Relaxed structures from a DFT study of these cases:
- an O vacancy with added S near the interface of amorphous SiO2 on amorphous InGaZnO4 (model 2)
- an O vacancy near the interface of amorphous SiO2 on amorphous InGaZnO4 (model 2)

They can include metastable forms and reference structures, such as a clean host or a free molecule. Learned potentials proposed many of the starting structures, and made any amorphous part.

A periodic cell (Ga20In20O149SSi35Zn20, charge +2), relaxed in r2SCAN:
245
Lattice="11 0 0 0 11 0 0 0 26.7144" pbc="T T T"
In 8.362 5.747 0.056
In 0.016 9.04 0.109
Zn 9.024 1.179 0.23
O 6.991 1.448 0.172
O 3.548 9.053 0.191
Zn 10.73 3.535 0.607
O 7.241 3.939 0.553
O 6.697 6.888 0.755
Zn 5.892 0.152 0.947
O 6.807 9.472 0.927
Ga 2.569 10.522 1.126
O 9.743 10.578 1.051
Zn 2.677 7.571 1.264
O 9.763 7.873 1.377
Zn 2.353 2.543 1.702
O 3.946 6.22 1.693
O 4.247 0.06 1.813
O 9.558 2.42 1.809
O 1.459 9.19 1.841
O 1.029 4.071 2.017
O 9.081 5.342 2.08
O 1.637 0.844 2.212
In 8.459 9.222 2.308
Zn 10.706 6.547 2.353
Zn 10.558 0.733 2.473
In 7.89 3.428 2.583
In 5.715 6.63 2.591
O 1.489 6.836 2.934
O 3.49 3.285 3.006
In 2.818 5.223 3.174
O 6.611 1.997 3.393
O 7.459 7.62 3.468
Ga 4.589 10.233 3.459
O 6.755 5.048 3.636
O 8.973 10.834 3.556
Ga 1.624 8.583 3.654
O 3.539 8.739 3.713
In 0.05 3.588 3.776
Ga 8.493 5.974 3.826
O 6.397 10.166 3.764
Zn 4.811 2.364 4.006
O 0.135 1.605 4.243
Zn 1.929 0.841 4.306
O 9.142 4.044 4.395
O 4.435 6.218 4.412
O 10.068 6.715 4.427
O 3.881 0.586 4.506
Ga 7.338 0.665 4.464
O 0.895 10.002 4.639
O 1.53 4.63 5.059
Zn 6.902 8.64 5.13
Zn 10.076 0.001 5.177
Ga 5.736 5.111 5.318
Ga 3.72 7.68 5.441
O 1.792 7.758 5.539
O 4.58 3.6 5.606
O 8.665 1.286 5.676
O 5.049 8.968 5.957
Ga 2.76 3.6 6.09
In 0.242 6.302 6.116
O 6.654 6.704 6.127
O 8.368 9.527 6.068
O 6.216 0.924 6.213
O 2.303 1.791 6.191
In 9.037 3.235 6.401
O 7.05 4.198 6.389
Ga 1.099 9.435 6.476
In 4.352 10.995 6.5
O 10.977 10.935 6.929
O 3.966 6.635 7.016
O 9.554 5.28 7.114
Zn 6.128 2.673 7.221
O 2.701 9.861 7.247
Zn 7.874 0.364 7.322
Ga 7.746 5.769 7.314
Ga 0.88 1.463 7.378
O 10.869 2.985 7.416
Zn 5.56 7.688 7.487
O 10.88 8.282 7.451
Ga 9.063 8.804 7.578
O 2.783 4.066 7.861
O 8.003 2.252 8.11
O 1.064 6.059 8.177
Ga 2.959 5.907 8.34
O 8.235 7.365 8.371
O 4.441 0.584 8.55
Zn 0.039 4.449 8.679
Zn 3.355 2.472 8.829
O 8.362 10.088 8.772
O 1.696 1.394 9.028
O 5.381 3.037 8.959
O 7.175 5.22 9.049
O 5.42 8.703 9.027
Ga 0.658 7.763 9.232
In 3.544 9.673 9.153
O 2.571 7.719 9.542
Ga 8.595 2.644 9.794
O 4.129 5.695 9.796
Ga 8.716 6.115 9.814
Ga 5.637 4.62 9.883
O 0.466 9.513 10.023
Zn 9.808 10.531 10.036
O 9.972 1.463 10.091
O 9.478 4.328 10.123
O 10.36 6.972 10.28
In 7.025 8.881 10.29
In 5.271 1.284 10.402
Ga 0.705 1.944 10.456
O 1.063 3.776 10.737
O 3.695 2.605 10.805
O 3.488 10.564 11.028
O 7.334 2.078 11.059
Ga 3.689 7.046 11.11
O 7.891 7.064 11.179
O 6.075 10.56 11.283
O 8.713 9.68 11.521
Ga 2.749 3.902 11.606
O 5.876 4.709 11.714
In 1.567 10.052 11.702
Zn 10.596 4.594 11.838
O 5.307 7.826 11.82
O 0.912 1.034 12.017
O 2.968 5.661 12.222
In 9.655 7.891 12.253
O 2.72 8.239 12.271
In 7.58 0.324 12.449
Zn 6.865 3.328 12.592
In 4.402 9.613 12.727
O 10.808 6.206 12.841
In 6.668 6.368 12.75
Zn 1.487 7.015 13.189
O 0.313 8.972 13.276
O 6.138 1.808 13.449
O 10.301 3.24 13.388
O 2.597 3.378 13.368
O 8.081 4.626 13.449
In 1.023 1.984 13.824
O 8.189 7.471 13.829
O 2.405 10.486 13.758
O 8.899 0.646 13.883
O 5.621 10.448 14.152
In 3.464 5.025 14.254
Si 9.195 3.914 14.395
O 5.261 6.206 14.375
Si 1.123 9.81 14.454
Si 5.603 0.963 14.738
O 0.139 0.023 14.939
O 2.212 6.5 15.067
Si 9.506 10.903 15.146
O 4.148 1.474 15.244
Si 8.162 8.033 15.347
O 9.027 9.382 15.33
O 8.396 2.997 15.456
O 4.033 8.237 15.628
O 1.65 2.428 15.672
S 10.57 4.981 15.696
Si 5.292 7.219 15.683
O 6.593 8.138 15.741
O 1.433 8.892 15.732
O 6.61 1.151 16.005
Si 3.162 2.376 16.138
O 3.898 3.943 16.137
Si 2.531 7.763 16.066
O 9.176 0.695 16.503
Si 8.007 1.802 16.493
O 8.77 7.119 16.518
O 5.104 6.193 16.919
Si 9.44 5.888 17.286
Si 4.682 4.713 17.409
O 2.51 7.529 17.648
O 3.132 1.96 17.68
O 5.971 3.882 17.828
O 7.978 2.349 18.004
O 8.335 4.961 17.975
O 10.487 6.391 18.38
O 0.725 0.824 18.464
Si 7.42 3.754 18.547
O 3.673 4.808 18.637
Si 2.009 1.8 18.829
Si 2.624 7.946 19.218
O 1.41 3.227 19.303
O 9.87 9.799 19.371
O 3.023 9.488 19.464
Si 10.856 0.088 19.637
Si 10.916 6.639 19.93
O 3.745 7.057 19.945
O 1.226 7.565 19.913
O 2.901 1.109 19.995
Si 3.859 5.466 20.121
O 7.371 3.776 20.151
O 9.933 1.18 20.427
Si 2.58 10.625 20.547
O 0.177 5.187 20.612
Si 1.317 4.029 20.71
O 5.326 5.246 20.681
O 9.795 7.507 20.708
O 0.983 10.53 20.67
Si 9.335 9.057 20.758
O 2.721 4.782 21.032
O 7.739 9.1 21.085
Si 6.518 4.433 21.372
O 1.065 2.903 21.843
Si 9.403 0.669 21.883
O 7.783 0.596 22.013
O 9.857 10.07 21.965
O 3.215 10.483 21.997
O 7.401 5.461 22.22
O 5.848 3.279 22.277
Si 7.257 10.064 22.326
O 5.67 9.909 22.405
O 10.053 1.625 23.006
Si 4.395 10.634 23.063
Si 0.504 2.317 23.228
O 4.836 1.139 23.423
O 9.646 4.998 23.423
O 8.816 7.413 23.417
Si 8.274 5.876 23.513
Si 5.288 2.661 23.637
O 7.849 9.755 23.817
O 1.401 1.236 24.066
O 3.943 3.407 24.218
O 0.533 3.525 24.291
O 0.943 6.058 24.313
Si 8.876 8.664 24.441
O 3.875 9.944 24.424
Si 10.799 4.928 24.523
O 6.448 2.828 24.773
O 7.529 5.606 24.896
O 3.231 7.364 24.851
O 10.31 9.185 24.906
Si 2.06 6.4 25.429
Si 4.013 8.677 25.401
O 5.599 8.349 25.471
Si 1.213 1.278 25.684
Si 3.459 3.551 25.748
O 8.184 8.132 25.848
O 2.738 4.979 25.964
O 10.233 4.941 26.071
O 10.789 1.839 26.223
O 2.383 2.376 26.298
O 1.537 10.824 26.312
Si 6.358 2.905 26.387
O 1.306 7.174 26.637
Si 6.745 8.239 26.57
O 4.757 3.188 26.703

A periodic cell (Ga20In20O149SSi35Zn20, charge +2), relaxed in r2SCAN:
245
Lattice="11 0 0 0 11 0 0 0 26.7144" pbc="T T T"
In 10.985 9.014 0.032
In 8.428 5.87 0.149
O 3.493 9.014 0.132
Zn 9.028 1.148 0.228
O 6.998 1.504 0.161
Zn 10.733 3.517 0.59
O 7.223 4.006 0.578
O 6.671 6.947 0.759
Zn 5.889 0.225 0.946
O 6.744 9.51 0.915
O 9.729 10.512 0.972
Ga 2.541 10.477 1.081
Zn 2.665 7.513 1.22
O 9.703 7.748 1.237
Zn 2.369 2.501 1.719
O 3.945 6.19 1.724
O 4.233 0.009 1.768
O 9.583 2.396 1.821
O 1.448 9.133 1.815
O 1.049 4.038 1.996
O 1.628 0.798 2.148
O 9.104 5.307 2.114
In 8.458 9.182 2.216
Zn 10.576 0.657 2.421
Zn 10.709 6.563 2.353
In 7.897 3.415 2.558
In 5.713 6.625 2.607
O 1.481 6.793 2.97
O 3.463 3.231 3.082
In 2.812 5.182 3.18
O 6.623 1.939 3.311
Ga 4.593 10.188 3.409
O 7.472 7.595 3.451
O 8.957 10.733 3.513
Ga 1.687 8.546 3.62
In 0.03 3.495 3.714
O 6.761 5.029 3.653
O 3.59 8.67 3.717
Ga 8.506 5.953 3.833
O 6.38 10.114 3.782
Zn 4.853 2.31 3.996
Zn 1.948 0.758 4.216
O 0.174 1.547 4.257
Ga 7.393 0.604 4.362
O 9.151 4.026 4.377
O 10.058 6.752 4.426
O 3.893 0.54 4.453
O 4.441 6.167 4.482
O 0.984 9.93 4.641
O 1.534 4.564 5.055
Zn 6.925 8.621 5.124
Zn 10.103 10.979 5.113
Ga 5.779 5.082 5.336
Ga 3.76 7.624 5.502
O 8.645 1.258 5.6
O 4.643 3.544 5.622
O 1.849 7.693 5.59
Ga 2.794 3.493 6.008
In 0.298 6.263 6.032
O 5.057 8.917 6.012
O 8.355 9.508 6.118
O 6.181 0.924 6.197
O 2.391 1.683 6.223
O 6.708 6.716 6.15
In 9.023 3.158 6.337
O 7.095 4.216 6.437
Ga 1.163 9.384 6.478
In 4.341 10.985 6.455
O 10.965 10.825 6.911
O 9.64 5.22 7.011
Zn 7.84 0.326 7.22
Zn 6.119 2.661 7.195
O 4.002 6.606 7.167
Ga 0.887 1.353 7.307
O 10.878 2.871 7.314
Ga 7.85 5.792 7.289
O 2.742 9.84 7.291
Zn 5.62 7.669 7.528
O 10.99 8.26 7.549
Ga 9.2 8.858 7.57
O 2.785 3.94 7.793
O 8.014 2.196 8.087
Ga 2.962 5.703 8.336
O 1.112 6.04 8.274
O 8.53 7.324 8.345
Zn 0.018 4.409 8.427
O 4.526 0.592 8.557
Zn 3.329 2.305 8.722
O 8.405 10.109 8.768
O 1.672 1.196 8.974
O 5.463 3.128 8.969
O 7.056 5.501 9.035
O 5.473 8.692 9.077
In 3.63 9.715 9.173
Ga 0.662 7.683 9.322
Ga 8.628 2.673 9.724
Ga 8.688 6.188 9.842
O 2.536 7.866 9.763
O 9.439 4.402 9.879
Ga 5.647 4.707 9.872
O 3.879 5.471 10.01
Zn 9.811 10.683 10.02
O 10.047 1.573 10.072
In 7.083 9.122 10.238
In 5.383 1.453 10.347
O 0.17 9.306 10.282
Ga 0.817 2.006 10.358
O 1.282 3.818 10.437
O 10.513 6.745 10.596
O 3.612 2.477 10.694
O 7.42 2.208 11.093
O 7.926 7.292 11.136
O 3.431 10.52 11.079
Zn 10.915 4.9 11.244
Ga 2.993 4.108 11.292
Ga 3.468 7.186 11.282
O 6.055 10.706 11.326
O 8.677 9.925 11.542
O 5.912 4.829 11.708
In 1.516 10.041 11.685
O 0.944 1.081 11.926
O 5.152 7.872 11.878
In 9.624 8.163 12.248
O 2.613 5.807 12.273
In 7.584 0.491 12.522
Zn 7.054 3.533 12.601
O 2.642 8.377 12.582
In 6.64 6.562 12.693
In 4.446 9.73 12.749
O 10.702 3.959 12.918
O 3.241 3.439 13.058
O 8.22 4.999 13.279
O 0.231 9.188 13.323
Zn 1.359 7.121 13.432
In 1.874 1.909 13.504
O 6.242 2.053 13.499
O 10.475 6.501 13.516
Si 9.791 5.018 13.686
O 8.027 7.882 13.748
O 2.301 10.783 13.85
O 8.868 0.754 14.018
In 3.493 5.109 14.185
O 5.636 10.679 14.17
O 5.324 6.245 14.414
Si 1.055 9.979 14.528
Si 5.639 1.204 14.745
O 0.093 0.063 15.213
O 4.138 1.653 15.203
O 2.203 6.459 15.178
Si 9.473 0.047 15.302
O 1.778 2.855 15.284
Si 8.143 8.174 15.336
O 4.065 8.244 15.616
O 1.499 8.91 15.642
O 8.936 9.54 15.57
O 8.362 3.385 15.705
Si 5.329 7.236 15.737
S 9.816 4.158 15.84
O 6.629 8.146 15.902
O 6.585 1.475 16.056
Si 3.14 2.594 16.069
Si 2.565 7.792 16.076
O 3.923 4.084 16.18
O 8.917 7.015 16.181
O 9.126 0.925 16.616
Si 7.976 2.028 16.645
O 5.132 6.256 17.006
Si 9.249 5.869 17.236
O 2.872 2.034 17.522
Si 4.616 4.815 17.501
O 2.543 7.621 17.661
O 5.815 3.902 18.021
O 8.024 5.227 18.031
O 7.962 2.56 18.159
O 10.417 6.286 18.235
O 0.59 0.855 18.412
Si 7.287 3.922 18.685
O 3.541 4.932 18.668
Si 1.857 1.844 18.756
Si 2.536 7.995 19.244
O 1.278 3.266 19.257
O 9.799 9.813 19.306
O 2.944 9.527 19.509
Si 10.757 0.114 19.607
Si 10.796 6.625 19.809
O 1.074 7.594 19.782
O 2.824 1.164 19.858
O 3.583 7.103 20.07
Si 3.715 5.507 20.193
O 7.335 3.959 20.275
O 9.821 1.192 20.391
O 0.052 5.203 20.544
O 9.636 7.489 20.53
Si 2.508 10.724 20.526
O 0.91 10.618 20.644
Si 1.176 4.03 20.688
Si 9.224 9.053 20.67
O 5.175 5.262 20.76
O 7.633 9.107 21.004
O 2.571 4.776 21.052
Si 6.389 4.503 21.484
Si 9.31 0.651 21.844
O 0.918 2.882 21.79
O 7.689 0.593 21.938
O 9.768 10.046 21.88
O 3.163 10.699 21.97
O 5.772 3.251 22.284
O 5.571 9.911 22.328
Si 7.161 10.065 22.261
O 7.197 5.532 22.385
O 9.975 1.564 22.989
Si 4.343 10.659 23.052
Si 0.413 2.288 23.205
O 9.548 5.029 23.432
O 8.743 7.452 23.393
O 4.886 1.1 23.534
Si 8.195 5.931 23.593
Si 5.272 2.651 23.68
O 7.778 9.786 23.74
O 1.351 1.239 24.032
O 3.908 3.379 24.222
O 0.426 3.509 24.241
O 0.897 6.023 24.279
O 3.776 9.879 24.336
Si 8.817 8.719 24.4
Si 10.725 4.921 24.51
O 6.442 2.913 24.782
O 3.201 7.309 24.803
O 10.27 9.207 24.827
O 7.538 5.699 25.018
Si 3.959 8.642 25.348
Si 2.019 6.364 25.392
O 5.552 8.356 25.428
Si 1.191 1.256 25.66
Si 3.432 3.53 25.755
O 8.123 8.254 25.819
O 2.693 4.951 25.951
O 10.214 4.929 26.07
O 10.775 1.827 26.203
O 2.37 2.341 26.279
O 1.514 10.79 26.256
Si 6.361 2.97 26.403
Si 6.686 8.283 26.548
O 1.279 7.151 26.598
O 4.741 3.2 26.708

A periodic cell (Ga20In20O149SSi35Zn20, charge +3, net moment 1 μB), relaxed in r2SCAN:
245
Lattice="11 0 0 0 11 0 0 0 26.7144" pbc="T T T"
In 8.339 5.738 0.024
In 0.04 9.057 0.105
Zn 9.018 1.194 0.21
O 6.988 1.453 0.178
O 3.561 9.071 0.19
Zn 10.73 3.548 0.587
O 7.235 3.941 0.554
O 6.699 6.898 0.757
Zn 5.874 0.147 0.918
O 6.821 9.486 0.918
Ga 2.576 10.531 1.118
O 9.769 10.617 1.077
Zn 2.686 7.581 1.251
O 9.78 7.939 1.408
Zn 2.344 2.562 1.686
O 3.946 6.223 1.693
O 4.243 0.081 1.818
O 9.554 2.432 1.801
O 1.472 9.204 1.84
O 1.022 4.083 2.002
O 9.083 5.376 2.063
O 1.63 0.86 2.211
Zn 10.703 6.564 2.338
In 8.442 9.246 2.326
Zn 10.549 0.762 2.479
In 7.885 3.443 2.58
In 5.712 6.643 2.587
O 1.48 6.846 2.935
O 3.442 3.277 3.043
In 2.811 5.238 3.167
O 6.612 2.024 3.416
O 7.454 7.638 3.471
Ga 4.592 10.242 3.458
O 6.758 5.065 3.633
Ga 1.622 8.594 3.646
O 8.96 10.868 3.561
O 3.54 8.749 3.718
In 0.052 3.615 3.767
Ga 8.492 5.994 3.816
O 6.404 10.178 3.765
Zn 4.803 2.37 4.001
O 0.112 1.611 4.2
Zn 1.928 0.85 4.307
O 9.141 4.051 4.382
O 4.432 6.221 4.414
O 10.062 6.725 4.429
O 3.886 0.59 4.514
Ga 7.329 0.683 4.477
O 0.883 10.012 4.638
O 1.519 4.646 5.058
Zn 6.905 8.646 5.14
Zn 10.07 10.986 5.177
Ga 5.738 5.124 5.314
Ga 3.716 7.685 5.438
O 1.79 7.772 5.539
O 4.588 3.601 5.615
O 8.676 1.289 5.699
O 5.052 8.97 5.956
Ga 2.756 3.608 6.07
In 0.237 6.319 6.116
O 6.651 6.717 6.136
O 8.378 9.537 6.07
O 6.226 0.928 6.212
O 2.262 1.81 6.159
In 9.027 3.259 6.391
O 7.051 4.213 6.386
Ga 1.101 9.44 6.477
In 4.366 10.983 6.497
O 10.973 10.938 6.926
O 3.957 6.644 7.02
O 9.551 5.291 7.116
Zn 6.104 2.688 7.191
O 2.702 9.877 7.248
Zn 7.88 0.371 7.334
Ga 7.744 5.785 7.322
Ga 0.864 1.474 7.371
O 10.839 2.984 7.425
Zn 5.549 7.694 7.491
O 10.883 8.288 7.461
Ga 9.069 8.814 7.585
O 2.781 4.062 7.845
O 7.957 2.268 8.11
O 1.06 6.065 8.183
Ga 2.949 5.901 8.333
O 8.251 7.373 8.387
O 4.435 0.607 8.543
Zn 0.024 4.461 8.673
Zn 3.36 2.469 8.806
O 8.359 10.098 8.776
O 5.374 3.052 8.942
O 1.696 1.417 9.014
O 5.419 8.728 9.018
O 7.164 5.235 9.053
Ga 0.651 7.763 9.248
In 3.537 9.683 9.154
O 2.566 7.737 9.555
Ga 8.578 2.653 9.796
O 4.095 5.684 9.805
Ga 8.718 6.121 9.826
Ga 5.625 4.639 9.879
O 0.454 9.518 10.023
O 9.962 1.475 10.059
O 9.467 4.333 10.127
Zn 9.799 10.54 10.052
O 10.38 6.95 10.327
In 7.023 8.881 10.29
In 5.258 1.266 10.414
Ga 0.689 1.967 10.434
O 1.061 3.797 10.72
O 3.711 2.642 10.769
O 7.312 2.072 11.046
O 3.491 10.591 11.025
Ga 3.668 7.064 11.111
O 7.887 7.069 11.183
O 6.07 10.549 11.291
O 8.706 9.684 11.53
Ga 2.751 3.938 11.577
O 5.851 4.717 11.71
In 1.564 10.065 11.693
Zn 10.607 4.619 11.835
O 5.295 7.829 11.807
O 0.9 1.044 11.983
O 2.933 5.688 12.224
In 9.646 7.893 12.272
O 2.717 8.269 12.285
In 7.565 0.321 12.46
Zn 6.833 3.325 12.574
In 6.646 6.372 12.742
In 4.402 9.621 12.728
O 10.787 6.194 12.93
Zn 1.484 7.036 13.205
O 2.639 3.369 13.328
O 0.303 8.982 13.267
O 6.096 1.812 13.422
O 10.331 3.235 13.37
O 8.077 4.596 13.422
In 1.073 1.961 13.797
O 8.171 7.451 13.826
O 2.367 10.54 13.75
O 8.879 0.694 13.884
O 5.611 10.462 14.159
Si 9.196 3.883 14.347
In 3.454 5.026 14.252
O 5.251 6.213 14.369
Si 1.102 9.829 14.448
Si 5.578 0.985 14.731
O 0.116 0.039 14.935
O 2.208 6.505 15.073
Si 9.484 10.923 15.134
O 4.12 1.484 15.239
Si 8.147 8.046 15.33
O 9.002 9.398 15.269
O 8.465 3.01 15.481
O 1.642 2.501 15.641
S 10.572 5.047 15.619
O 4.026 8.254 15.606
Si 5.279 7.229 15.675
O 6.587 8.14 15.743
O 1.427 8.902 15.714
O 6.596 1.212 15.981
Si 3.147 2.4 16.136
O 3.899 3.956 16.135
Si 2.528 7.779 16.062
O 9.141 0.675 16.509
Si 8.003 1.813 16.496
O 8.8 7.152 16.496
O 5.083 6.213 16.915
Si 9.441 5.926 17.285
Si 4.678 4.731 17.409
O 2.506 7.555 17.643
O 3.099 1.968 17.668
O 5.981 3.914 17.812
O 8.357 4.96 17.933
O 7.971 2.361 18.005
O 10.503 6.399 18.368
O 0.705 0.839 18.463
Si 7.424 3.773 18.537
O 3.672 4.81 18.637
Si 1.99 1.811 18.832
Si 2.624 7.963 19.217
O 1.396 3.242 19.299
O 9.857 9.809 19.372
O 3.022 9.504 19.465
Si 10.843 0.097 19.64
Si 10.918 6.653 19.93
O 3.743 7.067 19.934
O 1.225 7.58 19.909
O 2.888 1.124 19.992
O 7.38 3.815 20.137
Si 3.853 5.476 20.119
O 9.922 1.188 20.435
Si 2.572 10.639 20.547
O 0.169 5.2 20.609
Si 1.309 4.042 20.708
O 5.318 5.257 20.681
O 9.785 7.515 20.694
O 0.976 10.539 20.666
Si 9.326 9.065 20.759
O 2.712 4.795 21.029
O 7.732 9.103 21.092
Si 6.524 4.46 21.365
O 1.057 2.917 21.842
Si 9.397 0.674 21.891
O 7.778 0.599 22.027
O 9.852 10.074 21.969
O 3.207 10.498 21.998
O 7.411 5.499 22.195
O 5.873 3.304 22.281
Si 7.25 10.067 22.332
O 5.662 9.915 22.408
O 10.051 1.629 23.014
Si 4.391 10.651 23.057
Si 0.5 2.327 23.226
O 4.836 1.158 23.406
O 9.643 5.002 23.415
O 8.846 7.423 23.425
Si 8.278 5.893 23.496
Si 5.295 2.676 23.628
O 7.838 9.752 23.826
O 1.402 1.248 24.063
O 3.95 3.422 24.215
O 0.53 3.533 24.295
O 0.94 6.07 24.311
Si 8.881 8.676 24.444
O 3.879 9.966 24.427
Si 10.796 4.939 24.514
O 6.448 2.829 24.776
O 7.513 5.614 24.868
O 3.231 7.381 24.854
O 10.301 9.226 24.922
Si 2.06 6.413 25.424
Si 4.02 8.694 25.395
O 5.605 8.362 25.47
Si 1.212 1.288 25.677
Si 3.459 3.564 25.741
O 8.196 8.123 25.852
O 2.738 4.992 25.962
O 10.224 4.955 26.062
O 10.786 1.845 26.223
O 2.379 2.389 26.298
O 1.537 10.836 26.312
Si 6.35 2.906 26.386
O 1.304 7.186 26.636
Si 6.753 8.245 26.565
O 4.751 3.193 26.707

A periodic cell (Ga20In20O149SSi35Zn20, charge +4), relaxed in r2SCAN:
245
Lattice="11 0 0 0 11 0 0 0 26.7144" pbc="T T T"
In 8.36 5.756 0.037
In 0.036 9.061 0.099
Zn 9.031 1.202 0.211
O 7.007 1.47 0.178
O 3.555 9.039 0.203
Zn 10.743 3.552 0.589
O 7.248 3.959 0.553
O 6.705 6.899 0.76
Zn 5.897 0.164 0.914
O 6.823 9.489 0.917
Ga 2.593 10.528 1.117
O 9.76 10.611 1.079
Zn 2.669 7.583 1.267
O 9.778 7.925 1.393
Zn 2.357 2.55 1.674
O 3.938 6.23 1.69
O 4.264 0.065 1.808
O 9.573 2.441 1.817
O 1.473 9.207 1.845
O 1.044 4.078 2.006
O 9.101 5.373 2.068
O 1.655 0.847 2.226
Zn 10.71 6.573 2.341
In 8.441 9.236 2.323
Zn 10.552 0.752 2.483
In 7.887 3.44 2.573
In 5.716 6.635 2.584
O 1.499 6.86 2.909
O 3.47 3.271 3.013
In 2.814 5.223 3.167
O 6.616 2.013 3.403
O 7.463 7.628 3.472
Ga 4.607 10.236 3.453
O 6.763 5.06 3.627
O 8.997 10.851 3.56
Ga 1.632 8.603 3.661
O 3.548 8.746 3.708
In 0.045 3.603 3.756
Ga 8.502 5.985 3.818
O 6.42 10.174 3.766
Zn 4.81 2.363 3.999
O 0.131 1.605 4.211
Zn 1.939 0.859 4.314
O 9.14 4.052 4.382
O 4.438 6.217 4.405
O 10.085 6.721 4.412
O 3.892 0.583 4.51
Ga 7.331 0.684 4.477
O 0.895 10.017 4.648
O 1.531 4.647 5.036
Zn 6.918 8.638 5.141
Zn 10.063 10.965 5.195
Ga 5.745 5.119 5.31
Ga 3.726 7.68 5.432
O 1.795 7.767 5.527
O 4.585 3.6 5.597
O 8.677 1.281 5.686
O 5.06 8.967 5.948
O 2.271 1.811 6.149
Ga 2.759 3.615 6.065
In 0.239 6.315 6.119
O 6.658 6.716 6.133
O 8.406 9.525 6.057
O 6.228 0.928 6.212
In 9.03 3.251 6.388
O 7.051 4.21 6.384
Ga 1.111 9.438 6.485
In 4.376 10.978 6.502
O 10.98 10.943 6.926
O 3.959 6.64 7.012
O 9.555 5.288 7.098
Zn 6.117 2.688 7.204
O 2.712 9.873 7.247
Zn 7.879 0.379 7.34
Ga 7.752 5.783 7.319
Ga 0.87 1.483 7.363
O 10.853 2.994 7.406
Zn 5.551 7.687 7.489
O 10.893 8.29 7.464
Ga 9.078 8.814 7.589
O 2.773 4.067 7.84
O 7.971 2.271 8.106
O 1.056 6.064 8.185
Ga 2.948 5.91 8.334
O 8.274 7.363 8.387
O 4.439 0.606 8.546
Zn 0.033 4.452 8.678
Zn 3.367 2.484 8.812
O 8.357 10.097 8.769
O 5.351 3.06 8.934
O 1.707 1.427 9.004
O 7.162 5.238 9.047
O 5.425 8.729 9.008
In 3.544 9.681 9.159
Ga 0.654 7.764 9.257
O 2.566 7.737 9.548
Ga 8.578 2.651 9.796
O 4.094 5.69 9.802
Ga 8.712 6.117 9.833
Ga 5.622 4.643 9.873
O 9.972 1.479 10.045
O 0.438 9.514 10.029
O 9.466 4.335 10.12
Zn 9.787 10.549 10.057
O 10.387 6.942 10.348
In 7.009 8.884 10.302
In 5.255 1.275 10.42
Ga 0.699 1.966 10.434
O 1.061 3.799 10.711
O 3.696 2.633 10.779
O 7.308 2.074 11.041
O 3.482 10.583 11.027
Ga 3.668 7.059 11.115
O 7.885 7.074 11.184
O 6.059 10.554 11.292
O 8.695 9.694 11.531
Ga 2.747 3.937 11.587
O 5.853 4.721 11.7
In 1.555 10.065 11.695
Zn 10.603 4.609 11.824
O 5.291 7.837 11.807
O 0.899 1.046 11.985
O 2.935 5.687 12.229
In 9.633 7.913 12.28
O 2.708 8.263 12.276
In 7.542 0.321 12.478
Zn 6.832 3.331 12.568
In 6.64 6.374 12.746
In 4.388 9.623 12.742
O 10.791 6.2 12.908
Zn 1.484 7.046 13.217
O 2.612 3.378 13.338
O 0.304 8.971 13.275
O 6.08 1.827 13.418
O 10.318 3.248 13.355
O 8.065 4.606 13.418
O 2.373 10.522 13.747
In 1.046 1.973 13.801
O 8.171 7.45 13.825
O 8.885 0.718 13.869
O 5.622 10.476 14.149
Si 9.192 3.901 14.343
In 3.444 5.029 14.266
O 5.242 6.215 14.367
Si 1.102 9.829 14.453
Si 5.571 0.999 14.731
O 0.114 0.046 14.918
O 2.194 6.52 15.075
Si 9.479 10.939 15.121
O 4.109 1.484 15.238
O 8.982 9.418 15.24
Si 8.144 8.057 15.327
O 8.468 3.021 15.476
O 1.628 2.493 15.647
S 10.563 5.066 15.592
O 4.021 8.258 15.6
Si 5.272 7.228 15.677
O 6.585 8.133 15.744
O 1.422 8.914 15.726
O 6.595 1.233 15.973
Si 3.136 2.397 16.141
O 3.883 3.954 16.139
Si 2.524 7.792 16.074
O 9.139 0.684 16.499
Si 8.005 1.825 16.495
O 8.825 7.181 16.492
O 5.065 6.212 16.913
Si 9.443 5.934 17.271
Si 4.665 4.73 17.414
O 3.087 1.958 17.669
O 2.51 7.569 17.653
O 5.971 3.915 17.809
O 8.338 4.979 17.902
O 7.977 2.377 18
O 10.504 6.386 18.363
O 0.697 0.828 18.469
Si 7.42 3.789 18.526
O 3.66 4.807 18.642
Si 1.979 1.805 18.836
Si 2.618 7.964 19.233
O 1.382 3.236 19.299
O 9.852 9.801 19.377
O 3.019 9.501 19.498
Si 10.836 0.091 19.647
Si 10.909 6.644 19.928
O 3.731 7.059 19.948
O 1.213 7.576 19.912
O 2.879 1.124 19.998
O 7.385 3.837 20.126
Si 3.838 5.469 20.127
O 9.909 1.178 20.442
O 0.156 5.193 20.611
Si 2.564 10.645 20.567
Si 1.295 4.034 20.708
O 5.303 5.244 20.69
O 9.769 7.503 20.689
O 0.966 10.543 20.683
Si 9.314 9.054 20.756
O 2.698 4.786 21.034
O 7.719 9.095 21.093
Si 6.518 4.454 21.358
O 1.041 2.909 21.843
Si 9.388 0.662 21.897
O 7.768 0.591 22.034
O 9.838 10.059 21.975
O 3.192 10.529 22.026
O 7.399 5.495 22.198
O 5.887 3.285 22.274
Si 7.232 10.062 22.327
O 5.645 9.909 22.411
O 10.046 1.61 23.025
Si 4.386 10.655 23.075
Si 0.493 2.314 23.226
O 4.859 1.15 23.448
O 9.637 4.996 23.419
O 8.845 7.42 23.424
Si 8.279 5.89 23.483
Si 5.31 2.676 23.63
O 7.817 9.74 23.826
O 1.403 1.241 24.066
O 3.964 3.425 24.213
O 0.52 3.52 24.299
O 0.936 6.063 24.314
Si 8.87 8.678 24.44
O 3.874 9.963 24.447
Si 10.796 4.929 24.515
O 6.466 2.855 24.774
O 7.519 5.627 24.87
O 3.23 7.37 24.854
O 10.292 9.233 24.917
Si 2.058 6.405 25.425
Si 4.017 8.68 25.396
O 5.603 8.354 25.475
Si 1.223 1.286 25.679
Si 3.47 3.563 25.737
O 8.196 8.117 25.85
O 2.734 4.984 25.966
O 10.223 4.952 26.064
O 10.803 1.843 26.242
O 2.395 2.381 26.298
O 1.543 10.832 26.321
Si 6.364 2.923 26.383
O 1.302 7.187 26.636
Si 6.753 8.248 26.567
O 4.763 3.201 26.706
